Relaxed structures from a DFT study of atomic H adsorbed on a free monolayer of MoS2

They can include metastable forms and reference structures, such as a clean host or a free molecule. Learned potentials proposed many of the starting structures, and made any amorphous part.

A slab (HMo16S32, net moment 1 μB), relaxed in r2SCAN+rVV10 with the first atom held:
49
Lattice="12.6927 0 0 -6.3464 10.9922 0 0 0 20" pbc="T T F"
S 1.587 0.916 5
S 4.826 0.883 5.015
S 7.989 0.875 5.023
S 11.145 0.885 5.02
S 0.046 3.646 5.019
S 3.231 3.631 5.011
S 6.403 3.625 5.022
S 9.57 3.635 5.023
S -1.524 6.384 5.022
S 1.659 6.368 5.02
S 4.827 6.373 5.023
S 7.996 6.383 5.022
S -3.111 9.121 5.015
S 0.112 9.096 4.984
S 3.247 9.12 5.021
S 6.403 9.127 5.011
Mo 0.024 1.819 6.577
Mo 3.186 1.822 6.577
Mo 6.41 1.793 6.577
Mo 9.566 1.799 6.577
Mo 1.65 4.541 6.577
Mo 4.815 4.538 6.577
Mo 7.986 4.55 6.577
Mo -1.534 4.556 6.576
Mo -3.108 7.293 6.577
Mo 0.079 7.29 6.577
Mo 3.243 7.288 6.577
Mo 6.411 7.301 6.577
Mo -1.412 9.975 6.577
Mo 1.659 10.027 6.577
Mo 4.825 10.041 6.577
Mo -4.745 10.071 6.577
H -3.126 10.965 6.578
S 4.826 0.882 8.139
S 7.988 0.875 8.131
S 11.144 0.885 8.134
S 0.046 3.646 8.134
S 3.231 3.632 8.143
S 6.403 3.624 8.132
S 9.571 3.636 8.131
S -1.523 6.384 8.131
S 1.658 6.368 8.133
S 4.827 6.373 8.131
S 7.996 6.382 8.132
S -3.111 9.12 8.139
S 3.247 9.119 8.133
S 6.404 9.127 8.142
S 1.586 0.917 8.154
S 0.112 9.095 8.17

A slab (HMo16S32, net moment 1 μB), relaxed in r2SCAN+rVV10 with the first atom held:
49
Lattice="12.6927 0 0 -6.3464 10.9922 0 0 0 20" pbc="T T F"
S 1.587 0.916 5
S 4.763 0.911 5.01
S 7.936 0.914 5.006
S 11.102 0.916 5.005
S -0.003 3.662 4.996
S 3.179 3.658 5.002
S 6.354 3.659 5.011
S 9.521 3.66 5.006
S -1.594 6.409 5.006
S 1.603 6.401 4.984
S 4.767 6.408 5.003
S 7.938 6.41 5.011
S -3.173 9.159 5.008
S -0.002 9.165 5.006
S 3.172 9.162 4.997
S 6.344 9.157 5.001
Mo -1.587 4.575 6.55
Mo 0.012 7.32 6.529
Mo 0.001 1.831 6.555
Mo 3.174 1.828 6.56
Mo 6.349 1.825 6.567
Mo 9.519 1.831 6.565
Mo 1.587 4.576 6.551
Mo 4.763 4.577 6.56
Mo 7.939 4.579 6.567
Mo -3.173 7.335 6.573
Mo 3.175 7.327 6.552
Mo 6.349 7.327 6.561
Mo -4.766 10.079 6.555
Mo -1.594 10.07 6.573
Mo 1.589 10.076 6.55
Mo 4.758 10.074 6.557
S 1.583 0.918 8.113
S 4.758 0.916 8.121
S 7.932 0.905 8.12
S 11.109 0.914 8.113
S 0 3.665 8.11
S 3.171 3.662 8.111
S 6.348 3.661 8.119
S 9.527 3.668 8.12
S 1.59 6.408 8.098
S 4.759 6.412 8.112
S 7.931 6.411 8.122
S -3.193 9.17 8.119
S 3.17 9.157 8.111
S 6.342 9.161 8.114
S -1.562 6.5 8.17
S -0.066 9.093 8.17
H -1.047 7.933 8.954
